Relaxed point defects in CaAl12O19 (P63/mmc)

Each is one defect in a periodic cell, named by the atoms that it adds and removes. Nearby atoms may have rearranged, and its site needn't be the most stable one. Unless it was free, the lattice is the bulk crystal's, which may come from another functional.

Si in place of one Al atom (Al71Ca6O114Si, charge +1), loosely relaxed in r2SCAN:
192
Lattice="8.3426 4.8166 0 0 9.6332 0 0 0 21.8186" pbc="T T T"
Al 2.78 4.816 0.003
Al 5.561 9.633 0.004
Al 2.787 1.609 0.603
Al -0.001 6.414 0.602
Al 5.554 6.426 0.602
O 1.302 0.752 1.117
O 7.039 5.569 1.117
O 8.342 12.944 1.117
O -0.001 3.209 1.201
O 5.563 3.212 1.201
O 2.787 3.324 1.164
O 1.484 5.557 1.164
O 4.07 5.569 1.164
O 2.778 8.028 1.201
O 5.555 8.14 1.164
O 4.271 10.385 1.165
O 6.857 10.374 1.164
Al -0.001 1.607 2.368
Al 1.38 3.994 2.387
Al 4.193 4.014 2.387
Al 6.951 4.014 2.367
Al 2.769 6.44 2.387
Al 1.39 8.829 2.367
Al 4.148 8.832 2.388
Al 6.962 8.811 2.387
Al 5.573 11.258 2.388
O -0.001 0 3.19
O 1.359 2.41 3.273
O 4.222 2.438 3.291
O -0.001 4.757 3.291
O 2.781 4.816 3.304
O 5.576 4.791 3.271
O 6.982 7.226 3.272
O 1.406 7.25 3.272
O 4.119 7.255 3.291
O 2.765 9.606 3.272
O 5.562 9.633 3.305
O 6.935 12.068 3.273
Al 2.795 1.614 4.142
Al 0 6.405 4.142
Al 5.545 6.432 4.141
Ca 0 3.165 5.391
Ca 5.61 3.246 5.391
Al 2.782 4.816 5.447
Ca 2.726 8.057 5.393
Al 5.561 9.633 5.447
O 1.381 0.798 5.51
O 2.707 3.036 5.455
O 4.361 5.642 5.455
O 6.959 5.609 5.513
O 1.275 5.767 5.455
O 5.639 7.852 5.455
O 0.005 8.038 5.511
O 3.982 10.458 5.455
O 7.068 10.585 5.455
Si 0 0 5.818
Al 2.798 1.614 6.768
Al 0.001 6.403 6.769
Al 5.548 6.43 6.768
O 0.001 4.765 7.625
O 2.782 4.815 7.603
O 4.129 7.249 7.625
O 0.002 9.633 7.6
O 5.563 9.632 7.603
O 4.216 12.066 7.625
O 1.363 2.408 7.658
O 5.577 4.79 7.658
O 1.407 7.249 7.657
O 6.984 7.224 7.657
O 2.766 9.607 7.657
O 6.939 12.067 7.657
Al 1.382 4.004 8.515
Al 4.185 4.008 8.515
Al 2.78 6.434 8.514
Al 4.16 8.825 8.514
Al 6.963 8.821 8.515
Al 5.565 11.251 8.514
Al 0.002 1.651 8.573
Al 1.432 8.806 8.574
Al 6.913 13.623 8.573
O 0.001 3.213 9.717
O 2.784 3.323 9.744
O 1.488 5.56 9.744
O 4.074 5.564 9.744
O 2.783 8.026 9.717
O 5.561 8.14 9.743
O 4.271 10.38 9.743
O 6.856 10.378 9.743
O 5.561 12.843 9.717
O 7.06 5.557 9.751
O 0.001 8.15 9.751
O 1.285 10.373 9.751
Al 0.001 6.419 10.29
Al 5.56 6.423 10.29
Al 2.784 11.239 10.29
Al 2.782 4.816 10.903
Al 0.001 9.632 10.924
Al 5.562 9.632 10.902
Al 0 3.214 11.541
Al 5.558 3.208 11.541
Al 2.784 8.025 11.541
O 0 1.492 12.038
O 1.492 4.071 12.035
O 4.07 4.071 12.035
O 7.05 4.069 12.038
O 2.781 6.305 12.035
O 1.293 8.886 12.039
O 4.272 8.888 12.035
O 6.851 8.888 12.035
O 5.562 11.121 12.035
O 2.78 1.604 12.086
O 0 6.423 12.086
O 5.564 6.42 12.086
Al 1.404 0.81 13.299
Al 2.78 3.196 13.293
Al 1.378 5.626 13.293
Al 4.184 5.626 13.293
Al 6.938 5.627 13.298
Al -0.001 8.011 13.299
Al 5.561 8.012 13.293
Al 4.158 10.442 13.292
Al 6.964 10.443 13.293
O -0.001 -0.001 14.173
O 1.415 2.395 14.157
O 4.148 2.394 14.151
O 0 4.842 14.152
O 2.78 4.816 14.175
O 5.56 4.844 14.156
O 1.366 7.209 14.156
O 4.194 7.211 14.152
O 6.927 7.211 14.156
O 5.561 9.633 14.174
O 2.782 9.661 14.156
O 6.976 12.026 14.157
Al 0 3.211 15.077
Al 5.56 3.21 15.077
Al 2.781 8.027 15.077
Al -0.001 -0.001 16.378
O 1.262 3.946 16.359
O 4.293 3.938 16.359
O 6.824 3.942 16.36
Al 2.78 4.816 16.359
Ca 0.007 6.416 16.369
Ca 5.567 6.42 16.368
O 2.781 6.566 16.359
O 8.339 6.568 16.36
O 1.516 8.757 16.36
O 4.046 8.757 16.359
O 7.078 8.76 16.359
Al 5.561 9.632 16.36
Ca 2.791 11.237 16.37
O 5.555 11.383 16.359
Al 5.561 3.211 17.644
Al 2.78 8.027 17.644
Al 8.342 8.028 17.644
O 2.78 4.816 18.548
O 8.342 4.816 18.531
O 5.561 9.633 18.548
O 1.419 2.394 18.557
O 4.149 2.396 18.565
O 5.558 4.849 18.557
O 1.363 7.206 18.557
O 4.192 7.213 18.565
O 6.922 7.211 18.557
O 2.783 9.665 18.558
O 8.342 9.657 18.565
O 6.978 12.023 18.557
Al 1.403 0.811 19.422
Al 2.782 3.196 19.429
Al 1.375 5.625 19.429
Al 4.183 5.629 19.429
Al 6.937 5.627 19.422
Al 5.559 8.012 19.429
Al 4.158 10.445 19.43
Al 6.965 10.442 19.429
Al 8.341 12.828 19.421
O 2.787 1.609 20.624
O 5.554 6.426 20.623
O 8.342 11.231 20.623
O 1.49 4.067 20.69
O 4.074 4.074 20.69
O 7.05 4.071 20.667
O 2.776 6.308 20.689
O 8.342 6.308 20.667
O 1.291 8.887 20.667
O 4.267 8.891 20.69
O 6.851 8.884 20.69
O 5.565 11.125 20.69
Al 5.565 3.214 21.195
Al 2.776 8.03 21.195
Al 8.342 8.023 21.195
Al 8.341 4.816 21.803

Si in place of one Al atom (Al71Ca6O114Si, charge -1), loosely relaxed in r2SCAN:
192
Lattice="8.3426 4.8166 0 0 9.6332 0 0 0 21.8186" pbc="T T T"
Al 0 6.426 0.597
Al 5.55 6.424 0.617
Al 2.793 11.24 0.616
O 1.295 0.757 1.081
O 2.777 3.332 1.112
O 1.479 5.564 1.12
O 4.048 5.572 1.098
O 7.048 5.573 1.08
O 2.778 8.025 1.148
O 0 8.141 1.085
O 5.565 8.149 1.111
O 4.295 10.388 1.099
O 6.864 10.38 1.119
O 5.563 12.842 1.148
O 0 3.218 1.182
Al 6.924 4.028 2.341
Al 1.419 8.844 2.341
Al 0.001 1.628 2.383
Al 1.372 4.002 2.387
Al 4.165 4.007 2.357
Al 2.779 6.448 2.366
Al 4.178 8.823 2.358
Al 6.971 8.818 2.388
Al 5.564 11.264 2.365
O 5.528 4.826 3.149
O 2.814 9.642 3.149
O 0 0 3.163
O 1.385 2.407 3.23
O 4.192 2.433 3.209
O 4.151 7.249 3.209
O 6.957 7.223 3.227
O 1.414 7.265 3.225
O 6.929 12.081 3.224
O 0 4.8 3.259
O 2.766 4.826 3.254
O 5.577 9.643 3.254
Al -0.001 6.477 4.147
Al 5.516 6.396 4.163
Al 2.828 11.212 4.164
Si 8.334 5.183 5.424
O 6.498 5.336 5.443
O 0.002 8.16 5.444
O 1.848 10.165 5.443
O 2.669 3.065 5.451
Ca 0.008 3.202 5.451
Al 2.738 4.829 5.45
O 1.251 5.81 5.453
O 4.145 5.843 5.451
O 5.683 7.878 5.451
Ca 2.58 7.981 5.467
Al 5.609 9.642 5.45
O 7.095 10.627 5.453
O 4.204 10.661 5.451
Ca 5.742 12.791 5.466
Al 5.518 6.389 6.735
Al 2.826 11.205 6.734
Al -0.001 6.46 6.761
O 0 4.788 7.644
O 2.766 4.819 7.65
O 5.577 9.636 7.65
O 1.386 2.397 7.671
O 4.191 2.424 7.694
O 5.53 4.81 7.742
O 4.152 7.241 7.694
O 6.956 7.213 7.674
O 1.411 7.256 7.68
O 2.813 9.626 7.741
O 6.931 12.072 7.68
O 0 9.623 7.759
Al 0 1.617 8.516
Al 1.374 3.991 8.516
Al 4.166 4 8.545
Al 2.779 6.44 8.539
Al 4.177 8.816 8.545
Al 6.969 8.807 8.516
Al 5.564 11.256 8.54
Al 6.925 4.021 8.564
Al 1.417 8.837 8.565
O 0 3.211 9.721
O 1.299 0.749 9.827
O 2.778 3.325 9.792
O 1.479 5.556 9.784
O 4.05 5.564 9.803
O 7.044 5.565 9.827
O 2.779 8.018 9.754
O 0 8.131 9.825
O 5.564 8.142 9.792
O 4.293 10.381 9.803
O 6.864 10.372 9.784
O 5.563 12.835 9.754
Al 0 6.417 10.31
Al 5.55 6.418 10.291
Al 2.793 11.235 10.292
Al 0 0 10.932
Al 2.769 4.815 10.922
Al 5.573 9.631 10.922
Al 2.778 8.026 11.548
Al 8.342 8.019 11.526
Al 5.563 12.843 11.548
O -0.001 1.492 12.083
O 1.483 4.064 12.067
O 4.07 4.069 12.07
O 2.77 6.305 12.075
O 0 6.415 12.124
O 5.554 6.422 12.114
O 1.292 8.885 12.087
O 4.271 8.885 12.07
O 6.858 8.881 12.068
O 5.571 11.122 12.075
O 2.788 11.238 12.114
O 7.05 13.701 12.087
Al 2.782 3.192 13.302
Al 1.375 5.624 13.307
Al 4.181 5.625 13.303
Al 6.937 5.625 13.307
Al -0.001 8.012 13.312
Al 5.56 8.009 13.302
Al 1.404 10.442 13.307
Al 4.16 10.441 13.302
Al 6.966 10.44 13.308
O -0.001 0.001 14.21
O 1.423 2.389 14.183
O -0.001 4.845 14.182
O 2.779 4.813 14.197
O 5.558 4.849 14.181
O 1.359 7.204 14.186
O 4.196 7.207 14.177
O 6.918 7.206 14.182
O 5.562 9.629 14.197
O 2.783 9.666 14.181
O 4.146 12.023 14.176
O 6.983 12.021 14.187
Al -0.001 3.208 15.082
Al 5.56 3.21 15.083
Al 2.781 8.026 15.083
Al -0.001 0.001 16.357
O 1.263 3.943 16.362
O 4.293 3.936 16.362
O 6.822 3.945 16.361
Al 2.78 4.815 16.372
Ca 0.005 6.416 16.36
Ca 5.566 6.423 16.361
O 2.782 6.565 16.363
O 8.34 6.569 16.362
O 1.518 8.759 16.361
O 4.047 8.755 16.362
O 7.078 8.758 16.362
Al 5.562 9.631 16.372
Ca 2.788 11.239 16.361
O 5.555 11.382 16.363
Al -0.001 3.211 17.642
Al 5.561 3.213 17.641
Al 2.78 8.029 17.641
O -0.001 0.005 18.517
O 1.423 2.393 18.542
O 4.146 2.394 18.548
O 2.779 4.816 18.524
O 0 4.851 18.541
O 5.558 4.853 18.543
O 1.359 7.209 18.538
O 4.196 7.211 18.548
O 6.919 7.21 18.542
O 5.562 9.633 18.524
O 2.783 9.67 18.543
O 6.983 12.025 18.538
Al 1.404 0.813 19.416
Al 2.782 3.195 19.423
Al 1.375 5.629 19.416
Al 4.182 5.629 19.422
Al 6.938 5.63 19.417
Al -0.001 8.017 19.412
Al 5.56 8.012 19.423
Al 4.159 10.446 19.422
Al 6.967 10.446 19.416
O 0 1.499 20.642
O 2.788 1.61 20.611
O 7.05 4.074 20.639
O 2.77 6.31 20.646
O 0 6.422 20.601
O 5.555 6.426 20.611
O 1.292 8.891 20.639
O 5.572 11.127 20.646
O 1.483 4.071 20.655
O 4.069 4.074 20.651
O 4.273 8.891 20.652
O 6.858 8.887 20.654
Al 0 3.209 21.196
Al 5.562 3.214 21.174
Al 2.78 8.031 21.174
Al 0 0.008 21.792
Al 2.768 4.822 21.8
Al 5.574 9.638 21.8

Si in place of one Al atom (Al71Ca6O114Si, atomic moments summing to 0.6 μB), loosely relaxed in r2SCAN:
192
Lattice="8.3426 4.8166 0 0 9.6332 0 0 0 21.8186" pbc="T T T"
Al 0 6.43 0.613
Al 5.555 6.423 0.62
Al 2.787 11.239 0.619
O 1.29 0.752 1.128
O 2.778 3.328 1.14
O 1.482 5.564 1.144
O 4.058 5.569 1.131
O 7.053 5.569 1.128
O 5.564 8.145 1.141
O 0 8.151 1.133
O 4.285 10.386 1.132
O 6.861 10.381 1.144
O 0 3.215 1.198
O 5.563 3.211 1.175
O 2.779 8.027 1.175
Al 0 1.63 2.382
Al 1.376 4.001 2.394
Al 4.174 4.009 2.374
Al 6.929 4.022 2.365
Al 2.776 6.444 2.38
Al 1.414 8.838 2.365
Al 4.169 8.825 2.374
Al 6.967 8.817 2.395
Al 5.567 11.261 2.38
O 4.205 2.435 3.248
O 5.542 4.809 3.203
O 1.411 7.261 3.249
O 4.138 7.251 3.248
O 2.8 9.625 3.204
O 6.931 12.078 3.249
O 0 0.014 3.26
O 1.373 2.407 3.258
O 0 4.783 3.278
O 2.77 4.822 3.281
O 6.969 7.223 3.257
O 5.572 9.639 3.282
Al 0 6.448 4.147
Al 5.525 6.408 4.155
Al 2.818 11.225 4.155
Si -0.001 0.201 5.39
O 6.665 5.394 5.442
O 0 8.116 5.44
O 1.678 10.213 5.442
O 2.679 3.045 5.451
Ca 0.005 3.215 5.456
Al 2.755 4.818 5.451
O 4.242 5.74 5.451
O 1.263 5.794 5.452
O 5.662 7.861 5.451
Ca 2.654 8.02 5.465
Al 5.588 9.635 5.452
O 4.102 10.56 5.451
O 7.08 10.612 5.452
Ca 5.683 12.835 5.465
Al 5.529 6.405 6.746
Al 2.814 11.222 6.746
Al 0 6.443 6.759
O 1.372 2.403 7.642
O 0 4.779 7.625
O 2.771 4.819 7.623
O 6.97 7.219 7.643
O 5.572 9.636 7.623
O 0 0.008 7.67
O 4.205 2.432 7.654
O 5.544 4.804 7.694
O 4.137 7.248 7.654
O 1.41 7.258 7.653
O 2.799 9.62 7.693
O 6.932 12.075 7.653
Al 0 1.62 8.518
Al 1.376 3.995 8.509
Al 4.176 4.006 8.53
Al 6.934 4.021 8.538
Al 2.775 6.442 8.524
Al 1.409 8.838 8.538
Al 4.167 8.823 8.529
Al 6.966 8.811 8.509
Al 5.568 11.259 8.525
O 0 3.211 9.705
O 2.779 8.025 9.728
O 5.563 12.842 9.728
O 1.295 0.751 9.785
O 2.779 3.325 9.763
O 1.481 5.56 9.759
O 4.059 5.567 9.772
O 7.048 5.568 9.785
O 0 8.143 9.781
O 5.563 8.142 9.763
O 4.284 10.384 9.771
O 6.861 10.377 9.76
Al 0 6.425 10.294
Al 5.554 6.421 10.288
Al 2.789 11.238 10.288
Al 0 0.004 10.916
Al 2.773 4.818 10.909
Al 5.569 9.635 10.908
Al -0.001 3.209 11.519
Al 5.562 3.213 11.535
Al 2.779 8.029 11.535
O 1.485 4.069 12.047
O 4.271 8.888 12.05
O 6.856 8.886 12.047
O 0 1.495 12.057
O 2.784 1.607 12.099
O 4.07 4.072 12.05
O 7.05 4.073 12.059
O 2.774 6.309 12.053
O 0 6.422 12.102
O 5.558 6.424 12.099
O 1.291 8.889 12.06
O 5.567 11.125 12.053
Al 1.404 0.813 13.298
Al 2.781 3.197 13.295
Al 1.376 5.628 13.297
Al 4.182 5.628 13.295
Al 6.938 5.629 13.297
Al -0.001 8.014 13.3
Al 5.56 8.013 13.295
Al 4.159 10.445 13.295
Al 6.965 10.445 13.298
O 0 0.003 14.191
O 1.42 2.394 14.17
O 4.146 2.394 14.165
O -0.001 4.848 14.168
O 2.779 4.817 14.183
O 5.56 4.85 14.168
O 1.361 7.209 14.172
O 4.196 7.211 14.166
O 6.922 7.21 14.17
O 5.562 9.634 14.183
O 2.782 9.667 14.168
O 6.98 12.026 14.172
Al -0.001 3.213 15.078
Al 5.561 3.213 15.079
Al 2.781 8.029 15.079
Al 0 0.003 16.355
O 1.263 3.947 16.363
O 4.294 3.941 16.363
O 6.824 3.947 16.362
Al 2.78 4.819 16.37
Ca 0.006 6.418 16.357
Ca 5.567 6.424 16.357
O 2.78 6.569 16.363
O 8.34 6.571 16.362
O 1.517 8.761 16.362
O 4.046 8.759 16.363
O 7.078 8.761 16.363
Al 5.562 9.635 16.371
Ca 2.788 11.24 16.357
O 5.557 11.386 16.363
Al 0 3.214 17.646
Al 5.561 3.214 17.646
Al 2.78 8.031 17.646
O 0 0.004 18.537
O 2.779 4.818 18.538
O 5.562 9.635 18.538
O 1.419 2.395 18.556
O 4.146 2.396 18.56
O 0 4.851 18.557
O 5.56 4.851 18.557
O 1.362 7.212 18.554
O 4.196 7.212 18.56
O 6.923 7.212 18.556
O 2.782 9.668 18.557
O 6.98 12.028 18.554
Al 1.403 0.814 19.426
Al 2.781 3.197 19.429
Al 1.376 5.63 19.427
Al 4.183 5.629 19.429
Al 6.938 5.63 19.426
Al -0.001 8.017 19.424
Al 5.561 8.014 19.429
Al 4.159 10.446 19.43
Al 6.966 10.447 19.427
O 2.783 1.608 20.627
O 0 6.426 20.624
O 5.559 6.425 20.627
O 0 1.498 20.67
O 1.486 4.073 20.675
O 4.069 4.074 20.672
O 7.05 4.075 20.668
O 2.775 6.31 20.669
O 1.292 8.892 20.668
O 4.273 8.89 20.672
O 6.856 8.889 20.674
O 5.567 11.127 20.669
Al 0 3.213 21.202
Al 5.561 3.214 21.187
Al 2.781 8.031 21.188
Al 0 0.007 21.807
Al 2.773 4.821 21.814
Al 5.569 9.637 21.814

Si in place of one Al atom (Al71Ca6O114Si, charge +1), relaxed in HSE06:
192
Lattice="8.3426 4.8166 0 0 9.6332 0 0 0 21.8186" pbc="T T T"
Al 2.78 4.817 0.001
Al 5.561 9.633 0.001
Al 2.788 1.61 0.599
Al -0.001 6.413 0.599
Al 5.554 6.426 0.599
O 1.305 0.754 1.11
O 7.036 5.57 1.11
O -0.001 8.125 1.11
O 5.564 3.213 1.2
O 2.788 3.323 1.158
O 1.483 5.556 1.158
O 4.07 5.57 1.158
O 2.777 8.03 1.2
O 8.342 8.024 1.2
O 5.553 8.14 1.158
O 4.272 10.386 1.158
O 6.858 10.373 1.158
Al 0 1.605 2.366
Al 1.381 3.993 2.383
Al 4.194 4.017 2.383
Al 6.953 4.015 2.366
Al 2.766 6.44 2.384
Al 1.389 8.831 2.366
Al 4.148 8.834 2.384
Al 6.96 8.809 2.383
Al 5.575 11.257 2.384
O 0 0 3.176
O 1.363 2.408 3.267
O 4.225 2.439 3.283
O -0.001 4.754 3.283
O 2.781 4.817 3.297
O 5.575 4.793 3.266
O 1.403 7.248 3.267
O 6.979 7.224 3.267
O 4.116 7.256 3.283
O 2.766 9.61 3.267
O 5.561 9.633 3.297
O 6.938 12.066 3.268
Al 2.802 1.618 4.137
Al -0.001 6.397 4.136
Al 5.539 6.436 4.135
Ca 5.614 3.247 5.384
Al 2.781 4.816 5.443
Ca 8.341 7.973 5.384
Ca 2.722 8.061 5.385
Al 5.561 9.633 5.443
O 1.378 0.795 5.516
O 2.71 3.038 5.452
O 4.358 5.642 5.452
O 6.963 5.609 5.517
O 1.276 5.766 5.452
O 5.635 7.854 5.452
O 0.003 8.042 5.516
O 3.985 10.459 5.452
O 7.067 10.583 5.452
Si 0 0 5.836
Al 2.799 1.616 6.767
Al 0 6.401 6.767
Al 5.545 6.432 6.767
O 0.001 4.766 7.63
O 2.782 4.816 7.606
O 4.129 7.249 7.63
O 0.001 9.633 7.603
O 5.563 9.633 7.606
O 4.215 12.066 7.63
O 1.364 2.407 7.661
O 5.577 4.792 7.66
O 1.405 7.248 7.66
O 6.981 7.224 7.66
O 2.767 9.608 7.66
O 6.939 12.066 7.66
Al 1.383 4.005 8.515
Al 4.184 4.01 8.515
Al 2.779 6.433 8.514
Al 4.161 8.826 8.514
Al 6.962 8.821 8.515
Al 5.565 11.25 8.514
Al 0.001 1.654 8.576
Al 6.91 3.989 8.576
Al 1.434 8.805 8.576
O 0 3.214 9.719
O 5.559 3.209 9.719
O 2.784 3.323 9.749
O 1.487 5.56 9.748
O 4.073 5.564 9.749
O 2.784 8.026 9.719
O 5.56 8.139 9.748
O 4.271 10.381 9.748
O 6.857 10.377 9.748
O 7.059 5.557 9.754
O 0.001 8.149 9.754
O 1.285 10.374 9.754
Al 0.001 6.418 10.292
Al 5.56 6.423 10.292
Al 2.784 11.239 10.292
Al 2.781 4.816 10.906
Al 0.001 9.632 10.927
Al 5.562 9.632 10.905
Al 0 3.214 11.54
Al 5.558 3.208 11.54
Al 2.785 8.025 11.54
O 0 1.494 12.039
O 1.49 4.071 12.037
O 4.072 4.071 12.037
O 7.048 4.068 12.039
O 2.781 6.306 12.037
O 1.294 8.885 12.039
O 4.271 8.887 12.036
O 6.853 8.887 12.037
O 5.562 11.123 12.036
O 0 6.423 12.089
O 5.564 6.42 12.089
O 2.78 11.237 12.089
Al 1.404 0.81 13.301
Al 2.78 3.196 13.295
Al 1.378 5.626 13.294
Al 4.183 5.626 13.295
Al 6.938 5.626 13.3
Al 0 8.011 13.301
Al 5.562 8.013 13.295
Al 4.159 10.442 13.294
Al 6.964 10.442 13.295
O 0 -0.001 14.171
O 1.415 2.395 14.157
O 4.148 2.394 14.153
O 0 4.843 14.153
O 2.78 4.816 14.173
O 5.56 4.844 14.157
O 1.367 7.209 14.157
O 4.195 7.211 14.153
O 6.927 7.211 14.157
O 5.561 9.632 14.173
O 2.782 9.66 14.157
O 6.976 12.025 14.157
Al 0 3.211 15.078
Al 5.561 3.21 15.078
Al 2.781 8.026 15.079
O 1.264 3.946 16.36
O 4.293 3.938 16.36
O 6.826 3.942 16.361
Al 2.781 4.815 16.361
Ca 0.007 6.416 16.372
Ca 5.567 6.42 16.372
O 2.782 6.564 16.36
O 8.339 6.565 16.361
O 1.515 8.757 16.361
O 4.048 8.757 16.361
O 7.077 8.761 16.36
Al 0 9.632 16.387
Al 5.562 9.632 16.361
Ca 2.791 11.237 16.373
O 5.556 11.38 16.36
Al -0.001 3.211 17.646
Al 5.561 3.21 17.646
Al 2.781 8.027 17.646
O 8.342 4.816 18.536
O 1.419 2.394 18.559
O 4.149 2.396 18.566
O -0.001 4.84 18.566
O 2.78 4.816 18.552
O 5.558 4.848 18.559
O 1.363 7.206 18.559
O 4.192 7.213 18.566
O 6.922 7.211 18.559
O 5.561 9.633 18.552
O 2.783 9.665 18.559
O 6.978 12.023 18.559
Al 1.403 0.81 19.423
Al 2.782 3.196 19.429
Al 1.375 5.625 19.43
Al 4.182 5.628 19.429
Al 6.937 5.627 19.423
Al 5.559 8.012 19.429
Al 4.158 10.445 19.43
Al 6.965 10.441 19.429
Al 8.342 12.828 19.423
O 2.788 1.61 20.621
O -0.001 6.413 20.621
O 5.553 6.426 20.621
O 1.488 4.066 20.69
O 4.076 4.073 20.69
O 7.048 4.07 20.667
O 2.776 6.311 20.69
O 8.342 6.31 20.667
O 1.292 8.887 20.667
O 4.265 8.89 20.69
O 6.852 8.883 20.69
O 5.565 11.127 20.69
Al 5.566 3.214 21.198
Al 2.775 8.031 21.198
Al 8.342 8.022 21.197
Al 8.342 4.817 21.802

Si in place of one Al atom (Al71Ca6O114Si, charge -1), loosely relaxed in HSE06:
192
Lattice="8.3426 4.8166 0 0 9.6332 0 0 0 21.8186" pbc="T T T"
Al 0 6.424 0.596
Al 5.551 6.423 0.613
Al 2.792 11.24 0.613
O 1.298 0.757 1.083
O 2.778 3.329 1.113
O 1.478 5.562 1.121
O 4.051 5.573 1.1
O 7.045 5.573 1.083
O 0 8.136 1.085
O 5.564 8.146 1.113
O 4.292 10.389 1.101
O 6.865 10.379 1.12
O 0 3.217 1.185
O 2.778 8.024 1.151
O 5.563 12.84 1.151
Al 6.926 4.026 2.343
Al 1.417 8.843 2.342
Al 0 1.626 2.388
Al 1.373 4.001 2.389
Al 4.164 4.005 2.358
Al 2.779 6.446 2.367
Al 4.179 8.822 2.359
Al 6.97 8.817 2.389
Al 5.564 11.262 2.366
O 1.385 2.407 3.234
O 4.193 2.431 3.212
O 5.528 4.821 3.152
O 4.15 7.247 3.212
O 6.957 7.222 3.232
O 1.412 7.262 3.225
O 0 9.632 3.159
O 2.814 9.637 3.153
O 6.931 12.078 3.225
O 0 4.797 3.26
O 2.766 4.825 3.252
O 5.578 9.641 3.253
Al -0.001 6.475 4.147
Al 5.515 6.393 4.168
Al 2.829 11.209 4.169
Al 2.736 4.831 5.45
Si 8.333 5.178 5.43
O 6.494 5.338 5.445
O 0.002 8.17 5.445
Al 5.611 9.644 5.45
O 1.852 10.17 5.445
O 2.672 3.071 5.452
Ca 0.008 3.206 5.451
O 1.252 5.811 5.453
O 4.137 5.845 5.452
O 5.68 7.883 5.452
Ca 2.577 7.997 5.464
O 7.094 10.627 5.453
O 4.212 10.664 5.452
Ca 5.74 12.803 5.463
Al 5.516 6.387 6.732
Al 2.827 11.204 6.732
Al -0.001 6.461 6.761
O 0 4.786 7.643
O 1.386 2.398 7.668
O 4.193 2.424 7.691
O 2.766 4.819 7.652
O 5.53 4.809 7.741
O 4.15 7.241 7.691
O 6.956 7.214 7.671
O 1.41 7.254 7.679
O 2.812 9.625 7.741
O 5.578 9.635 7.652
O 6.932 12.071 7.68
O 0 9.623 7.759
Al 0 1.617 8.512
Al 1.374 3.992 8.515
Al 4.165 4 8.545
Al 2.779 6.439 8.538
Al 4.178 8.816 8.544
Al 6.969 8.808 8.516
Al 5.564 11.256 8.538
Al 6.927 4.02 8.563
Al 1.416 8.837 8.563
O 0 3.21 9.717
O 2.778 3.323 9.791
O 1.478 5.556 9.784
O 4.053 5.567 9.802
O 7.041 5.566 9.825
O 2.778 8.018 9.752
O 0 8.128 9.825
O 5.564 8.14 9.791
O 1.301 10.383 9.824
O 4.29 10.383 9.802
O 6.865 10.373 9.784
O 5.563 12.835 9.752
Al 0 6.416 10.311
Al 5.55 6.418 10.294
Al 2.792 11.235 10.295
Al -0.001 0.001 10.927
Al 2.77 4.815 10.92
Al 5.572 9.632 10.92
Al -0.001 3.203 11.521
Al 2.778 8.026 11.545
Al 5.564 12.843 11.546
O 0 1.494 12.076
O 1.482 4.063 12.061
O 4.071 4.069 12.066
O 2.771 6.307 12.07
O 0 6.415 12.123
O 5.554 6.422 12.113
O 1.292 8.885 12.082
O 4.27 8.885 12.065
O 6.859 8.88 12.062
O 5.571 11.123 12.07
O 2.789 11.239 12.113
O 7.049 13.702 12.082
Al 2.782 3.193 13.3
Al 1.375 5.624 13.305
Al 4.181 5.625 13.301
Al 6.937 5.626 13.304
Al -0.001 8.012 13.309
Al 5.559 8.01 13.3
Al 1.404 10.442 13.304
Al 4.16 10.442 13.3
Al 6.966 10.441 13.306
O -0.001 0.001 14.203
O 1.422 2.39 14.178
O -0.001 4.844 14.177
O 2.779 4.813 14.191
O 5.558 4.849 14.176
O 1.36 7.205 14.182
O 4.195 7.208 14.173
O 6.919 7.207 14.178
O 5.562 9.63 14.191
O 2.783 9.665 14.176
O 4.147 12.024 14.173
O 6.982 12.021 14.182
Al 0 3.209 15.081
Al 5.561 3.21 15.082
Al 2.781 8.027 15.082
Al 0 0.001 16.356
O 1.264 3.944 16.362
O 4.293 3.938 16.362
O 6.824 3.946 16.361
Al 2.78 4.816 16.372
Ca 0.006 6.417 16.359
Ca 5.566 6.423 16.36
O 2.782 6.565 16.363
O 8.34 6.568 16.362
O 1.517 8.76 16.361
O 4.049 8.756 16.362
O 7.077 8.759 16.362
Al 5.562 9.632 16.372
Ca 2.788 11.239 16.36
O 5.556 11.381 16.363
Al 0 3.211 17.642
Al 5.561 3.213 17.642
Al 2.781 8.03 17.642
O -0.001 0.004 18.522
O 1.422 2.394 18.547
O 0 4.849 18.546
O 2.779 4.816 18.528
O 5.558 4.852 18.547
O 1.36 7.209 18.543
O 6.92 7.211 18.547
O 5.562 9.633 18.528
O 2.783 9.669 18.547
O 6.982 12.026 18.542
O 4.147 2.395 18.552
O 4.195 7.211 18.552
Al 1.404 0.813 19.418
Al 2.782 3.196 19.424
Al 1.375 5.629 19.419
Al 4.182 5.629 19.423
Al 6.938 5.629 19.419
Al -0.001 8.017 19.414
Al 5.56 8.012 19.424
Al 4.159 10.446 19.424
Al 6.967 10.445 19.418
O 0 1.499 20.647
O 2.788 1.609 20.611
O 7.049 4.073 20.643
O 0 6.421 20.602
O 5.555 6.426 20.611
O 1.293 8.89 20.643
O 1.482 4.069 20.66
O 4.07 4.074 20.656
O 2.771 6.311 20.651
O 4.271 8.89 20.656
O 6.859 8.886 20.66
O 5.571 11.128 20.651
Al 0 3.208 21.2
Al 5.563 3.214 21.177
Al 2.779 8.031 21.177
Al 0 0.006 21.796
Al 2.77 4.821 21.803
Al 5.573 9.637 21.803
